Relaxed surfaces of La2ZnPtO6 (R-3)

Miller indices refer to the conventional cell with roughly a = 5.8 Å, c = 13.3 Å. A slab's termination, or an adsorbate's site, needn't be the most stable one. Unless it was free, the lattice is the bulk crystal's, which may come from another functional.

A (11-20) slab (8 La, 24 O, 4 Pt and 4 Zn atoms), relaxed in r2SCAN:
40
Lattice="5.5256 0 0 -0.3715 7.936 0 0 0 26.6296" pbc="T T F"
O 3.427 3.904 8.037
O 1.471 7.692 8.108
O 5.43 1.957 8.503
La 2.542 1.83 8.868
Pt 5.111 3.785 9.089
La 2.441 5.838 9.052
Zn -0.235 7.858 9.072
O 4.975 5.857 9.408
O 3.928 0.351 10.201
O 1.353 3.6 10.163
O 1.097 0.257 10.844
O 4.27 3.85 10.85
O 2.37 5.967 11.438
Pt 2.789 0.003 11.883
La 5.395 1.972 11.915
Zn 2.498 3.953 11.874
La -0.279 5.966 11.862
O 2.77 1.972 12.321
O 4.053 7.632 13.041
O 0.878 4.227 13.072
O 3.678 4.272 13.588
O 1.328 7.677 13.558
O 5.333 1.996 14.309
La 2.708 1.996 14.714
Pt 5.314 3.965 14.747
Zn 0.079 0.015 14.756
La 2.485 5.938 14.768
O -0.164 5.937 15.192
O 3.833 0.118 15.779
O 1.48 3.711 15.786
O 4.174 3.617 16.428
O 1.224 0.368 16.467
O 2.756 6.047 17.221
Pt 2.992 0.183 17.541
Zn 2.44 4.046 17.558
La -0.235 6.066 17.578
La 0.035 2.138 17.762
O 2.672 2.011 18.126
O 0.735 4.212 18.521
O 4.676 0.064 18.593

A (10-11) slab (12 La, 36 O, 6 Pt and 6 Zn atoms), relaxed in r2SCAN:
60
Lattice="5.7084 0 0 0 9.4629 0 0 0 29.5423" pbc="T T F"
O 4.217 1.475 8.433
Zn 5.522 0.205 8.457
O 1.133 5.758 8.64
La 5.633 3.54 8.96
La 2.676 7.513 8.983
O 5.021 7.96 9.102
O 2.16 3.14 9.207
O 1.517 0.222 9.255
O 4.058 5.44 9.339
Pt 2.892 1.512 10.063
Pt 5.647 6.332 10.145
O 4.37 2.633 10.848
O 1.608 7.173 10.981
La 2.819 4.582 11.221
O 0.417 4.675 11.211
O 3.479 9.432 11.331
La 0.085 9.301 11.448
O 1.595 1.88 11.602
O 4.503 6.8 11.739
Zn 5.688 2.995 12.399
Zn 2.92 7.766 12.452
O 3.982 3.837 13.232
O 1.252 8.602 13.339
La 2.876 1.4 13.608
O 5.273 1.389 13.625
La 0.014 6.102 13.65
O 2.393 6.118 13.634
O 1.184 3.619 13.94
O 4.104 8.39 14.02
Pt 2.826 4.498 14.732
Pt 0.029 9.262 14.811
O 4.459 5.37 15.522
O 1.671 0.678 15.603
O 3.29 2.909 15.917
La 5.686 2.897 15.935
O 0.461 7.643 15.908
La 2.84 7.659 15.893
O 1.603 5.158 16.203
O 4.581 0.461 16.31
Zn 2.874 1.302 17.143
Zn 5.643 5.995 17.09
O 4.06 6.96 17.803
O 1.259 2.417 17.941
La 2.769 4.459 18.095
O 5.084 4.328 18.212
O 2.437 9.086 18.331
La 0.036 9.178 18.322
O 1.246 6.587 18.561
O 4.193 1.664 18.694
Pt 2.916 7.429 19.398
Pt 5.671 2.785 19.479
O 4.504 8.321 20.203
O 0.694 1.158 20.335
O 1.337 4.075 20.287
O 3.541 5.801 20.441
La 2.93 0.758 20.583
La 0.178 6.247 20.559
O 1.722 8.003 20.903
O 4.346 2.822 21.109
Zn 3.041 4.092 21.085

A (10-14) slab (8 La, 24 O, 4 Pt and 4 Zn atoms), relaxed in r2SCAN:
40
Lattice="5.7084 0 0 0 7.9447 0 0 0 26.2466" pbc="T T F"
O 3.799 3.541 8.032
O 1.974 7.563 8.055
La 2.738 1.653 9.002
Pt 5.525 3.655 9.007
La 2.897 5.722 9.032
Zn 0.23 7.58 8.952
O 0.241 1.673 9.083
O 5.265 5.667 9.122
O 1.611 3.889 10.008
O 4.065 7.915 10.137
O 4.615 3.44 10.702
O 1.169 7.345 10.75
La 0.013 1.532 11.72
O 2.439 1.583 11.71
Zn 2.773 3.585 11.71
O 3.253 5.577 11.746
La 5.674 5.575 11.76
Pt 2.878 7.558 11.764
O 1.111 3.78 12.847
O 4.546 7.768 12.897
O 4.017 3.244 13.35
O 1.744 7.233 13.399
O 0.415 1.485 14.537
La 2.841 1.536 14.526
Pt 5.685 3.455 14.483
La 2.888 5.437 14.487
O 5.309 5.436 14.501
Zn 0.081 7.428 14.537
O 1.685 3.667 15.497
O 3.947 7.573 15.545
O 4.498 3.098 16.11
O 1.243 7.124 16.238
O 3.297 5.346 17.125
La 0.116 1.415 17.245
O 2.614 1.395 17.164
La 5.665 5.291 17.215
Pt 3.038 7.358 17.239
Zn 2.624 3.433 17.295
O 0.88 3.45 18.192
O 4.763 7.472 18.214

A (0001) slab (12 La, 36 O, 6 Pt and 6 Zn atoms), relaxed in r2SCAN with the first 22 atoms held:
60
Lattice="5.7084 0 0 0 9.8872 0 0 0 28.9456" pbc="T T F"
Zn 0 3.296 12.255
Zn 2.854 8.239 12.255
La 2.854 1.648 13.354
O 5.241 1.625 13.368
O 1.681 3.727 13.368
O 4.495 4.536 13.368
La 0 6.591 13.354
O 2.387 6.568 13.368
O 4.535 8.67 13.368
O 1.641 9.48 13.368
Pt 0 0 14.473
Pt 2.854 4.944 14.473
O 4.068 0.408 15.578
O 1.173 1.217 15.578
La 0 3.296 15.591
O 3.322 3.319 15.578
O 1.214 5.351 15.578
O 4.027 6.161 15.578
La 2.854 8.239 15.591
O 0.467 8.263 15.578
Zn 2.854 1.648 16.69
Zn 0 6.591 16.69
Zn 5.647 0.108 8.295
O 4.49 1.505 8.636
O 5.156 8.259 8.828
O 1.704 0.284 8.907
La 5.692 3.568 9.006
O 4.41 5.468 8.999
O 1.591 6.087 9.016
O 2.276 3.33 9.056
La 2.814 8.022 9.132
Pt 2.868 1.638 9.916
Pt 5.663 6.636 9.996
O 4.113 2.823 11.011
La 2.831 4.894 10.962
O 3.406 9.864 11.033
O 0.378 5.009 11.128
O 3.987 7.043 11.099
O 1.173 7.845 11.133
O 1.349 1.979 11.217
La 0.026 0.006 11.305
La 5.682 9.882 17.641
O 4.359 7.909 17.729
O 4.536 2.042 17.813
O 1.721 2.844 17.846
O 5.33 4.879 17.818
O 2.303 0.023 17.913
O 1.596 7.064 17.934
La 2.877 4.994 17.983
Pt 0.046 3.251 18.95
Pt 2.84 8.249 19.03
La 2.894 1.865 19.814
O 4.117 3.801 19.93
O 1.299 4.42 19.946
La 0.016 6.319 19.94
O 3.432 6.558 19.889
O 4.005 9.603 20.039
O 0.553 1.628 20.118
O 1.219 8.382 20.309
Zn 0.062 9.779 20.651

A (2-1-16) slab (12 La, 36 O, 6 Pt and 6 Zn atoms), relaxed in r2SCAN:
60
Lattice="7.9447 0 0 -3.8432 8.9963 0 0 0 26.162" pbc="T T F"
La 2.304 2.624 8.197
O 4.609 6.787 8.227
O 2.513 0.147 8.36
O 4.038 4.028 8.651
O 1.009 4.481 8.651
Pt -3.329 8.704 8.737
Zn 0.565 8.821 8.919
O 2.592 8.471 9.027
O 0.477 1.634 9.421
La -1.621 5.939 9.522
La 2.579 6.049 9.516
O 4.524 1.399 10.032
O 0.247 7.326 10.122
Zn 0.452 3.468 10.332
Pt 4.503 3.368 10.494
O -1.464 3.808 10.493
O -2.952 8.129 10.551
O 2.538 3.025 10.687
O 4.324 5.308 11.002
La 6.503 0.723 11.246
La 2.446 0.759 11.448
O 0.877 5.006 11.629
O 2.622 7.388 11.904
Pt 0.655 6.942 12.107
O 0.306 2.085 12.159
Zn 4.583 6.94 12.235
O -1.318 6.558 12.35
O 4.916 2.752 12.382
O 0.415 8.865 12.741
La -1.301 4.246 13.066
La 2.593 4.22 13.096
O -2.966 8.598 13.421
O 2.61 1.908 13.812
O 4.321 5.714 13.78
Zn 4.653 1.526 13.927
O 0.986 6.381 14.003
Pt 0.637 1.524 14.055
O 6.614 1.078 14.258
O 0.415 3.46 14.533
La -1.154 7.707 14.714
La 2.734 7.743 14.916
O 4.912 3.159 15.16
O -1.246 5.441 15.475
O 4.244 0.337 15.611
O 2.756 4.658 15.669
Pt 4.734 5.099 15.668
Zn 0.84 4.999 15.83
O 1.045 1.14 16.04
O 4.713 7.068 16.13
La 6.658 2.418 16.646
La 2.913 2.527 16.64
O 0.815 6.832 16.741
O 2.801 8.992 17.135
Zn -3.116 8.641 17.243
Pt 0.778 8.759 17.425
O 0.283 3.985 17.511
O 5.198 4.438 17.511
O -1.221 8.319 17.802
O 4.628 1.679 17.935
La -1.012 5.843 17.965

A (01-15) slab (10 La, 30 O, 5 Pt and 5 Zn atoms), relaxed in r2SCAN with the first 17 atoms held:
50
Lattice="5.7084 0 0 2.8542 9.3572 0 0 0 27.1746" pbc="T T F"
O 7.389 7.213 11.533
Pt 2.854 8.809 11.929
O 1.173 1.047 12.325
La 2.854 5.377 12.506
O 5.241 5.363 12.529
O 4.068 0.334 12.709
Zn 2.854 1.954 13.101
O 1.641 3.573 13.492
O 3.322 7.902 13.672
La 5.708 7.888 13.695
O 4.535 2.86 13.876
Pt 5.708 4.456 14.272
O 6.882 6.051 14.668
La 5.708 1.024 14.85
O 2.387 1.01 14.872
O 4.068 5.338 15.052
Zn 2.854 6.958 15.444
O 2.557 4.96 7.893
La 5.963 4.813 8.159
O 3.89 9.052 8.197
Zn 5.772 1.261 8.506
O 4.667 2.854 8.754
O 6.217 6.993 8.857
La 2.889 7.223 9.082
O 1.597 2.318 9.222
Pt 2.957 3.776 9.517
O 4.218 5.284 9.979
La 2.716 0.398 10.073
O 5.089 0.4 10.247
O 7.096 4.679 10.404
Zn 5.76 6.369 10.752
O 4.486 7.915 11.123
O 3.329 2.806 11.268
La 5.693 2.876 11.351
O 7.314 8.548 15.779
La 2.857 3.397 15.906
O 6.129 3.619 16.062
O 4.535 7.936 16.237
Pt 2.926 0.143 16.665
O 4.229 1.683 16.861
La 5.873 6.157 17.135
O 1.177 1.001 17.388
O 2.445 6.213 17.387
Zn 5.826 2.624 17.837
O 2.051 3.735 18.17
La 3 8.384 18.247
O 6.389 8.44 18.268
Pt 3.526 4.773 18.626
O 4.369 6.439 18.988
O 4.792 3.582 19.238

A (11-23) slab (20 La, 60 O, 10 Pt and 10 Zn atoms), relaxed in r2SCAN:
100
Lattice="9.7828 0 0 2.9112 10.661 0 0 0 27.6407" pbc="T T F"
O 11.549 6.603 7.498
Pt 2.58 5.152 8.174
O 5.064 0.95 8.598
La 6.361 3.796 8.618
O 6.604 6.47 8.557
La 7.766 9.095 8.73
O 0.801 1.188 8.862
O 2.94 8.672 8.896
O 1.678 3.664 8.984
Zn 10.992 7.919 8.993
Zn 9.587 2.778 9.121
O 4.083 4.199 9.103
O 8.606 4.476 9.08
O 5.698 9.545 9.439
O 10.12 9.795 9.419
O 7.619 2.092 9.537
La 2.976 1.655 9.577
La 4.59 7.331 9.644
O 9.154 7.37 9.552
Pt 7.787 6.02 10.129
Pt 6.3 0.745 10.205
La 12.483 10.458 10.335
O 6.4 4.723 10.836
La 10.96 5.024 11.011
O 11.361 7.445 11.013
O 7.916 10.131 11.05
O 5.298 2.245 11.126
O 6.916 7.531 11.136
O 9.904 2.626 11.191
Zn 4.501 4.097 11.388
Zn 5.963 9.498 11.429
O 3.991 6.012 11.64
O 2.369 0.731 11.683
O 4.052 8.769 11.74
O 7.532 0.465 11.792
O 8.847 5.513 11.809
O 2.662 3.465 11.961
La 9.386 8.468 11.976
La 7.781 3.07 12.055
Pt 2.827 7.397 12.572
Pt 1.333 2.128 12.707
La 4.661 1.135 13.22
La 6.09 6.528 13.157
O 4.941 3.716 13.445
O 11.329 6.081 13.417
O 6.36 9.189 13.393
O 11.537 8.841 13.489
O 9.797 0.876 13.586
O 10.153 3.587 13.714
Zn 7.908 0.127 13.82
Zn 9.363 5.457 13.82
O 8.573 7.328 13.927
O 8.929 10.039 14.055
O 2.584 1.725 14.248
O 7.189 2.074 14.152
O 7.397 4.834 14.223
O 4.003 7.199 14.196
La 4.282 9.78 14.421
La 2.853 4.387 14.484
Pt 7.611 8.787 14.934
Pt 6.116 3.518 15.069
La 10.946 7.844 15.585
La 9.341 2.446 15.664
O 6.282 7.45 15.68
O 9.88 5.402 15.832
O 11.194 10.45 15.849
O 4.891 2.146 15.901
O 4.953 4.903 16.001
O 6.574 10.184 15.957
Zn 2.98 1.417 16.211
Zn 4.443 6.818 16.253
O 8.822 8.289 16.45
O 2.028 3.384 16.505
O 3.645 8.67 16.515
O 1.028 0.784 16.591
O 7.365 3.47 16.627
La 7.766 5.891 16.63
O 2.543 6.191 16.805
La 6.243 0.457 17.306
Pt 12.426 10.17 17.436
Pt 10.94 4.895 17.512
La 4.354 3.584 17.997
O 9.572 3.545 18.089
O 11.107 8.823 18.104
La 5.967 9.26 18.064
O 8.606 1.12 18.222
O 3.245 1.37 18.202
O 4.861 6.716 18.538
Zn 9.139 8.137 18.52
Zn 7.734 2.996 18.648
O 10.12 6.438 18.561
O 6.004 2.243 18.744
O 7.265 7.251 18.657
O 8.142 9.726 18.778
La 1.178 1.82 18.911
La 2.582 7.119 19.023
O 3.879 9.965 19.043
O 2.339 4.445 19.084
Pt 6.363 5.763 19.467
O 7.177 4.312 20.143

A (12-35) slab (28 La, 84 O, 14 Pt and 14 Zn atoms), relaxed in r2SCAN with the first 50 atoms held:
140
Lattice="11.0513 0 0 -2.5771 14.8123 0 0 0 26.355" pbc="T T F"
La -2.306 13.658 11.271
La 3.22 13.658 11.271
O 0.475 13.212 11.411
O 6.001 13.212 11.411
Pt 3.134 4.876 11.648
Pt 8.66 4.876 11.648
O 3.216 11.352 11.885
O 8.742 11.352 11.885
La 0.472 10.906 12.025
La 5.998 10.906 12.025
O 4.747 3.831 12.269
O 10.273 3.831 12.269
O 4.264 0.868 12.418
O 9.79 0.868 12.418
Zn 0.372 2.126 12.413
Zn 5.897 2.126 12.413
O 2.004 3.384 12.408
O 7.53 3.384 12.408
O 1.522 0.421 12.557
O 7.047 0.421 12.557
La 3.22 8.159 12.801
La 8.745 8.159 12.801
O 0.475 7.712 12.941
O 6.001 7.712 12.941
Pt 0.557 14.188 13.177
Pt 6.083 14.188 13.177
O 3.216 5.852 13.414
O 8.742 5.852 13.414
La 0.472 5.406 13.554
La 5.998 5.406 13.554
O 2.17 13.143 13.798
O 7.696 13.143 13.798
O 1.687 10.18 13.947
O 7.213 10.18 13.947
Zn 3.32 11.439 13.942
Zn 8.846 11.439 13.942
O -0.573 12.697 13.937
O 4.953 12.697 13.937
O -1.056 9.734 14.086
O 4.47 9.734 14.086
La 3.22 2.659 14.33
La 8.745 2.659 14.33
O 0.475 2.213 14.47
O 6.001 2.213 14.47
Pt 0.557 8.689 14.707
Pt 6.083 8.689 14.707
O 3.216 0.352 14.944
O 8.742 0.352 14.944
La -2.105 14.718 15.083
La 3.421 14.718 15.083
O 10.37 1.079 6.955
Zn 2.919 3.574 7.822
O 3.849 5.231 7.791
O 1.204 2.817 8.029
O 3.248 9.311 8.332
O 8.77 9.292 8.355
Pt 0.153 1.087 8.5
O 4.267 2.321 8.545
La 0.261 9.743 8.526
La 5.781 9.761 8.518
O 0.519 7.381 8.783
O 6.142 7.418 8.799
La 2.906 7.065 8.915
Pt 5.69 1.092 9.018
O 6.859 2.633 9.044
La 8.431 7.127 9.158
O -1.006 11.711 9.296
O 4.527 11.712 9.321
La 5.421 4.456 9.429
Zn 0.374 13.134 9.39
Zn 5.936 13.171 9.409
O 1.832 14.441 9.38
O 7.382 14.573 9.393
O -1 14.762 9.427
O 1.526 11.343 9.621
O 7.054 11.36 9.615
O 4.605 14.751 9.551
O 8.989 4.114 9.798
La 0.283 4.264 9.781
O 2.901 3.93 9.946
Pt 3.204 10.367 10.088
Pt 8.732 10.373 10.087
La 8.642 1.674 10.415
O 0.307 1.963 10.389
La 2.901 1.538 10.489
O -0.733 9.282 10.711
O 4.807 9.282 10.714
O 4.197 6.394 10.822
O 7.559 8.893 10.839
O 7.023 5.833 10.942
Zn 5.881 7.534 10.865
Zn 0.4 7.562 10.857
O 1.995 8.938 10.868
O 9.713 6.484 11.007
O 1.485 5.875 11.104
O 5.03 7.08 15.348
O 2.207 7.689 15.251
O 7.72 7.732 15.413
O 1.697 4.626 15.487
O 7.184 4.671 15.515
Zn 3.292 6.003 15.498
Zn 8.862 6.031 15.49
O -0.506 7.171 15.533
O 4.425 4.283 15.643
O 9.936 4.283 15.641
La 6.101 11.89 15.94
La 0.79 12.027 15.866
O 3.385 11.601 15.966
Pt 0.487 3.198 16.267
Pt 6.011 3.192 16.268
O 0.791 9.634 16.409
La 3.409 9.301 16.574
O 5.754 9.451 16.557
O 2.166 2.221 16.734
O 7.689 2.204 16.74
O 7.561 13.626 16.804
Zn 8.807 0.394 16.946
La 9.322 9.108 16.926
O 2.114 13.614 16.928
Zn 3.317 0.43 16.965
O 10.216 1.852 17.034
O 4.784 13.804 16.962
O -0.717 13.936 16.975
O 4.698 1.853 17.058
La 6.312 6.437 17.197
O 7.884 10.931 17.311
Pt -1.998 12.473 17.337
La 0.785 6.499 17.44
O 8.601 6.147 17.556
O 3.172 6.183 17.572
La 3.431 3.821 17.829
La 8.962 3.803 17.836
O -0.575 11.244 17.81
Pt 3.538 12.477 17.855
O 0.444 4.254 18.023
O 5.973 4.273 18
O 2.488 10.747 18.326
Zn 0.773 9.99 18.533
O -0.158 8.333 18.564
O 4.373 12.485 19.4
